Relaxed structures: amorphous SiO2/HfO2 with an oxide layer of 75% Ga and 25% Zr

Each slab has the added oxide between SiO2 below and HfO2 above. Learned potentials melted, quenched and relaxed it. DFT then relaxed only its middle, for up to 12 steps.

A slab (Ga6Hf24O109Si24Zr2), relaxed in r2SCAN:
165
Lattice="10.5 0 0 0 10.5 0 0 0 29" pbc="T T F"
O 8.124 0.929 5.417
O 9.106 3.44 5.618
O 7.974 6.078 5.561
O 7.489 8.835 5.634
O 5.513 0.102 5.73
O 0.269 1.223 5.689
Si 9.298 1.867 6.055
Si 7.098 10.354 6.079
O 2.879 0.58 6.229
O 4.642 2.486 6.322
Si 8.251 4.642 6.34
Si 7.268 7.373 6.315
O 5.643 7.14 6.354
O 6.774 4.021 6.54
O 1.047 9.253 6.494
Si 1.318 0.357 6.61
Si 4.408 0.924 6.614
O 4.247 4.987 6.577
O 2.831 7.26 6.673
Si 5.257 3.793 7.008
Si 4.265 6.544 6.997
Si 1.547 7.996 7.4
O 7.22 0.104 7.691
O 9.171 1.807 7.675
O 9.016 5.047 7.729
O 0.276 7.023 7.683
O 8.074 7.434 7.748
O 1.049 0.831 8.147
O 4.71 0.629 8.204
Si 9.333 6.546 8.303
O 5.75 8.758 8.507
O 5.366 3.629 8.621
O 4.401 6.579 8.619
Si 6.03 10.327 8.745
Si 10.263 1.562 8.828
O 2.059 8.61 8.808
O 2.837 3.448 9.181
O 0.217 3.048 9.369
Si 5.144 7.655 9.508
Si 4.313 3.363 9.801
O 9.445 6.45 9.924
O 9.735 0.647 10.044
Si 1.525 3.548 10.195
O 6.343 6.933 10.318
Si 2.539 8.793 10.332
O 6.333 10.496 10.318
O 4.085 8.287 10.538
O 4.309 1.929 10.595
O 2.613 10.354 10.761
O 4.591 4.49 10.938
O 1.511 4.946 10.966
O 9.442 8.733 11.045
O 1.532 7.907 11.166
Si 2.975 1.296 11.331
O 1.76 2.329 11.256
Si 9.535 7.167 11.37
Si 9.614 10.309 11.425
Si 6.579 7.051 11.893
Si 6.692 10.148 11.863
O 8.183 0.151 12.114
Ga 1.745 6.36 12.108
O 8.14 6.779 12.258
O 6.368 8.601 12.317
O 0.274 0.092 12.476
Si 5.017 4.486 12.485
O 10.425 6.571 12.618
O 5.784 5.909 12.709
O 5.824 3.068 12.818
O 5.806 0.435 12.934
O 3.443 1.341 12.907
Si 4.993 1.744 13.34
O 2.985 6.953 13.296
O 3.827 4.293 13.531
Ga 0.331 9.936 14.163
O 9.448 8.776 14.405
Zr 8.944 6.894 14.463
O 2.122 9.446 14.495
O 4.685 1.749 14.944
O 7.552 5.216 14.869
Hf 3.439 7.859 14.908
O 7.336 1.593 15.04
O 0.694 0.905 15.338
Ga 7.574 3.375 15.309
O 4.636 9.55 15.3
Zr 2.868 0.639 15.446
O 2.18 5.191 15.357
Hf 3.849 4.197 15.494
O 4.726 6.322 15.644
O 10.353 6.298 15.585
Hf 6.226 0.253 15.947
O 5.805 3.83 16.233
O 2.708 2.682 16.315
Si 1.244 6.045 16.295
O 7.915 7.349 16.31
O 9.054 3.442 16.357
O 2.059 7.487 16.44
Hf 6.487 5.977 16.552
Ga 10.3 0.961 16.948
O 2.838 10.407 17.236
O 7.21 9.63 17.35
O 10.466 9.657 17.325
O 5.678 1.255 17.518
O 0.943 5.16 17.648
O 8.667 1.173 17.782
O 3.836 4.583 17.766
O 7.259 4.635 18.011
Hf 8.87 8.476 17.991
O 0.424 2.326 18.143
Hf 1.779 8.902 18.143
Hf 8.84 3.131 18.244
Hf 5.524 3.174 18.249
Hf 2.145 3.291 18.188
O 5.715 6.672 18.502
O 0.239 7.671 18.619
O 3.684 2.221 19.002
O 2.839 7.423 18.999
Hf 7.15 0.37 19.093
O 8.631 6.764 19.131
O 7.119 2.414 19.244
Hf 3.932 5.924 19.345
Hf 0.144 5.894 19.434
Ga 7.098 5.817 19.526
Ga 3.744 0.457 19.574
O 8.609 9.576 19.653
O 9.328 4.394 19.794
O 2.039 4.681 19.819
O 2.192 9.97 19.785
O 5.381 10.103 19.759
O 5.502 4.519 19.902
O 0.271 0.56 21.485
O 3.771 0.567 21.482
O 7.271 0.567 21.484
O 0.275 5.81 21.489
O 3.772 5.818 21.487
O 7.271 5.819 21.489
O 0.274 3.284 21.68
O 3.772 3.292 21.683
O 7.276 3.293 21.677
O 0.272 8.534 21.67
O 3.773 8.54 21.684
O 7.271 8.541 21.682
Hf 2.022 4.405 21.972
Hf 5.524 4.41 21.968
Hf 9.026 4.407 21.971
Hf 2.021 9.654 21.963
Hf 5.522 9.657 21.969
Hf 9.023 9.656 21.965
Hf 0.272 1.816 23.07
Hf 3.771 1.819 23.068
Hf 7.272 1.823 23.066
Hf 0.272 7.071 23.069
Hf 3.771 7.069 23.073
Hf 7.272 7.072 23.073
O 2.021 0.524 23.436
O 5.519 0.529 23.439
O 9.021 0.526 23.437
O 2.025 5.777 23.443
O 5.52 5.778 23.441
O 9.023 5.779 23.442
O 2.02 2.966 23.5
O 5.525 2.969 23.492
O 9.023 2.968 23.497
O 2.017 8.219 23.495
O 5.522 8.22 23.501
O 9.026 8.221 23.493

A slab (Ga6Hf24O109Si24Zr2), relaxed in r2SCAN:
165
Lattice="10.5 0 0 0 10.5 0 0 0 29" pbc="T T F"
O 4.651 5.591 5.347
O 7.371 4.934 5.375
O 1.428 1.684 5.622
O 9.384 2.866 5.617
O 2.756 3.813 5.583
O 6.246 7.569 5.562
O 9.777 0.232 5.886
Si 6.162 5.963 5.864
O 4.251 1.66 6.049
Si 10.389 1.69 6.191
O 6.855 2.518 6.227
Si 8.045 3.649 6.203
Si 3.29 5.213 6.166
O 2.093 6.323 6.178
O 6.211 10.37 6.188
Si 2.782 2.344 6.271
O 8.3 8.687 6.335
O 0.492 8.458 6.525
Si 6.706 8.83 6.508
Si 5.757 1.38 6.662
Si 9.676 9.382 6.77
Si 1.117 7.121 7.216
O 6.214 5.723 7.47
O 8.59 4.231 7.643
O 3.717 4.89 7.696
O 10.267 6.33 7.702
O 10.495 1.789 7.822
O 2.528 2.356 7.89
O 6.161 8.542 8.005
O 5.701 1.542 8.275
O 9.468 9.701 8.341
O 0.676 4.146 8.507
Si 9.78 4.975 8.469
Si 5.046 5.304 8.501
O 2.06 7.514 8.488
Si 1.121 2.605 8.664
O 5.214 3.875 9.354
O 4.907 6.65 9.424
Si 5.921 7.937 9.469
Si 5.315 2.239 9.688
O 0.924 9.696 9.811
Si 9.854 10.026 9.836
Si 1.763 8.325 9.868
O 9.604 5.368 10.054
O 4.14 1.116 10.179
O 1.271 2.333 10.243
O 9.603 1.023 10.333
O 7.221 7.357 10.252
O 5.561 9.261 10.337
O 3.152 8.925 10.371
O 0.912 7.283 10.762
Si 4.209 10.094 10.772
O 6.35 2.154 10.939
O 9.044 9.124 10.872
Si 0.184 1.757 11.301
Si 10.348 6.172 11.287
Si 8.108 7.973 11.445
O 9.801 2.883 12.087
O 9.089 6.857 12.071
O 5.723 4.713 12.261
O 0.884 0.78 12.363
O 0.689 5.386 12.414
O 4.256 10.089 12.38
Ga 6.238 2.974 12.518
O 3.329 5.689 12.669
O 7.246 8.646 12.67
Ga 5.379 8.931 13.121
Si 4.826 5.587 13.242
O 8.29 0.993 13.254
Si 8.988 2.439 13.419
Si 1.935 5.419 13.465
O 7.812 3.536 13.68
O 5.294 7.143 13.668
Ga 0.6 0.481 14.105
O 2.033 3.931 14.081
O 5.648 2.261 14.179
Zr 8.118 9.779 14.302
O 10.119 2.233 14.614
O 1.881 6.578 14.614
O 10.03 9.612 14.581
O 5.798 9.847 14.626
O 5.126 5.004 14.766
Ga 6.488 3.699 15.138
O 2.02 0.664 15.17
Ga 0.83 3.473 15.307
Zr 6.213 6.694 15.686
Hf 5.708 0.949 15.828
O 7.588 8.179 15.823
O 7.716 0.314 15.989
O 7.339 5.11 16.121
O 0.232 4.957 16.191
Ga 1.454 6.447 16.348
Si 2.401 1.297 16.571
O 3.985 1.47 16.725
O 6.593 2.665 16.712
O 1.584 2.707 16.858
O 5.316 6.727 17.349
O 1.613 7.957 17.457
Hf 7.772 9.393 17.468
O 5.808 10.156 17.622
O 9.281 2.927 17.815
O 1.904 0.385 17.87
O 2.055 5.513 17.915
Hf 7.605 4.079 17.966
O 9.335 8.153 17.954
O 9.285 0.139 18.079
Hf 0.369 4.316 18.211
O 9.147 5.441 18.151
Hf 0.44 9.376 18.365
O 5.675 4.256 18.742
O 6.936 8.088 19.107
Hf 5.495 6.28 19.309
Hf 9.216 1.641 19.409
Hf 2.237 6.891 19.419
O 4.045 8.027 19.409
Hf 5.448 9.486 19.446
Hf 9.143 6.871 19.505
Hf 2.167 1.601 19.575
O 0.537 2.779 19.572
O 7.499 2.764 19.609
O 3.576 2.932 19.614
Hf 5.451 2.412 19.666
O 0.382 5.58 19.933
O 0.536 8.096 19.86
O 7.113 0.222 19.964
O 0.433 0.28 20.006
O 4.034 0.413 19.961
O 7.412 5.678 19.96
O 3.754 5.613 20.053
O 2.106 1.547 21.62
O 5.601 1.546 21.614
O 9.109 1.549 21.612
O 2.106 6.796 21.617
O 5.604 6.797 21.617
O 9.107 6.8 21.614
O 2.104 4.274 21.81
O 5.601 4.275 21.806
O 9.103 4.277 21.807
O 2.107 9.522 21.808
O 5.603 9.525 21.812
O 9.106 9.529 21.808
Hf 0.357 0.145 22.101
Hf 3.854 0.143 22.106
Hf 7.354 0.142 22.099
Hf 0.353 5.394 22.1
Hf 3.853 5.394 22.102
Hf 7.353 5.394 22.1
Hf 2.104 2.809 23.202
Hf 5.602 2.808 23.195
Hf 9.104 2.808 23.195
Hf 2.104 8.058 23.2
Hf 5.604 8.058 23.201
Hf 9.105 8.061 23.197
O 0.354 1.519 23.572
O 3.855 1.52 23.574
O 7.355 1.519 23.565
O 0.351 3.96 23.625
O 3.854 3.961 23.628
O 7.351 3.958 23.621
O 0.355 6.771 23.568
O 3.854 6.769 23.572
O 7.356 6.769 23.569
O 0.355 9.212 23.626
O 3.853 9.21 23.632
O 7.354 9.21 23.625

A slab (Ga6Hf24O109Si24Zr2), relaxed in r2SCAN:
165
Lattice="10.5 0 0 0 10.5 0 0 0 29" pbc="T T F"
O 0.847 8.879 5.219
O 0.932 1.259 5.435
O 0.265 6.257 5.546
O 2.784 7.264 5.562
Si 1.23 7.497 5.99
O 1.045 3.868 6.14
Si 0.783 10.255 6.071
O 8.918 4.305 6.208
O 5.348 8.243 6.172
O 4.71 5.647 6.299
Si 4.135 7.156 6.419
Si 10.377 4.962 6.453
Si 1.398 2.364 6.564
O 9.794 10.191 6.667
O 8.168 1.87 6.79
O 2.973 2.084 6.866
O 4.761 0.127 6.956
O 6.418 3.913 6.987
O 2.071 10.156 7.089
Si 7.937 3.423 7.163
Si 5.804 9.42 7.24
O 7.31 9.97 7.172
Si 8.584 0.428 7.414
Si 3.33 0.616 7.495
Si 5.347 4.935 7.615
O 1.03 7.616 7.619
O 0.608 2.029 7.945
O 10.328 5.417 8.015
O 3.703 7.353 7.977
O 4.253 4.157 8.524
O 5.888 6.121 8.637
O 8.192 3.64 8.737
O 5.713 8.797 8.744
Si 0.256 6.779 8.784
O 9.165 0.664 8.936
Si 4.938 7.411 9.034
O 3.46 0.611 9.103
Si 10.494 1.523 9.339
O 9.44 7.532 9.428
O 1.381 6.594 9.906
O 2.588 2.88 10.117
Si 3.969 3.746 10.079
O 1.089 0.69 10.204
O 10.111 2.808 10.236
Si 2.596 1.263 10.293
Si 8.528 3.16 10.273
O 4.46 7.44 10.561
O 5.097 2.705 10.681
O 7.911 1.799 10.938
Si 9.076 8.113 10.939
O 8.219 9.488 10.913
O 3.846 4.991 11.097
O 8.223 4.381 11.272
Si 0.977 6.861 11.456
O 0.078 8.217 11.605
Si 7.682 0.351 11.675
O 3.417 0.898 11.665
Si 3.847 6.495 11.713
O 6.05 0.397 11.76
O 0.02 5.595 11.773
O 8.294 6.953 11.807
Si 4.96 1.577 11.865
Si 8.952 5.507 12.188
O 2.378 6.97 12.205
O 8.412 0.289 13.123
O 4.699 6.656 13.057
O 4.786 2.231 13.317
O 1.179 1.861 13.379
O 9.074 4.931 13.707
O 1.457 4.868 13.925
O 4.043 9.734 13.855
Hf 2.774 0.724 13.966
Zr 0.246 3.364 14.139
O 6.477 5.217 14.175
O 6.888 8.968 14.234
Si 8.298 9.706 14.385
Si 5.125 6.01 14.462
O 9.528 8.642 14.453
Ga 4.772 3.043 14.99
O 4.052 4.844 14.964
Ga 5.259 9.022 14.969
O 8.944 2.909 15.217
Hf 7.857 4.626 15.424
O 3.497 1.83 15.497
O 1.879 10.314 15.468
O 5.205 7.161 15.628
Zr 2.049 5.279 15.746
O 8.352 0.007 15.786
O 6.259 3.31 15.99
O 0.938 3.588 16.048
Ga 9.718 7.729 15.99
O 8.162 6.613 16.102
O 0.879 6.83 16.294
Ga 8.747 1.586 16.45
O 4.964 9.933 16.581
Hf 3.05 0.228 16.942
O 7.727 4.695 17.543
O 2.632 4.662 17.603
Hf 6.671 6.703 17.583
O 7.386 1.56 17.801
O 9.947 1.943 17.783
O 9.854 8.277 17.78
O 4.806 1.725 17.939
O 5.255 5.242 18.004
O 6.952 8.648 17.978
O 2.136 1.573 18.161
Hf 0.997 3.334 18.23
Hf 6.205 3.362 18.166
O 10.417 5.139 18.183
Hf 6.071 10.478 18.286
Ga 0.607 6.911 18.355
O 2.893 9.416 18.417
O 2.243 6.815 19.217
Hf 3.616 5.217 19.334
O 7.666 6.674 19.306
Hf 8.701 8.666 19.449
Hf 8.853 1.528 19.498
Hf 8.851 5.004 19.456
Hf 3.571 1.869 19.555
O 7.605 3.334 19.653
Ga 3.364 8.276 19.698
O 7.555 10.397 19.688
O 2.361 3.535 19.785
O 4.828 0.056 19.904
O 10.162 3.282 19.932
O 4.894 3.445 19.859
O 4.718 6.992 19.893
O 10.02 10.349 19.924
O 10.058 6.972 19.986
O 3.669 1.662 21.575
O 8.916 1.66 21.572
O 3.664 5.154 21.577
O 8.913 5.154 21.579
O 3.667 8.653 21.578
O 8.916 8.651 21.577
O 0.942 1.657 21.772
O 6.193 1.655 21.767
O 0.939 5.155 21.78
O 6.191 5.154 21.774
O 0.942 8.653 21.775
O 6.192 8.654 21.772
Hf 5.076 3.404 22.06
Hf 10.326 3.405 22.064
Hf 5.077 6.902 22.061
Hf 10.327 6.904 22.067
Hf 5.08 10.405 22.061
Hf 10.33 10.405 22.059
Hf 2.414 1.656 23.159
Hf 7.664 1.656 23.156
Hf 2.413 5.154 23.164
Hf 7.662 5.153 23.162
Hf 2.413 8.653 23.162
Hf 7.662 8.653 23.16
O 3.705 3.404 23.534
O 8.955 3.404 23.536
O 3.704 6.904 23.532
O 8.954 6.905 23.537
O 3.707 10.407 23.531
O 8.956 10.407 23.526
O 1.264 3.403 23.591
O 6.514 3.403 23.585
O 1.264 6.907 23.595
O 6.514 6.905 23.588
O 1.267 10.406 23.585
O 6.516 10.407 23.585
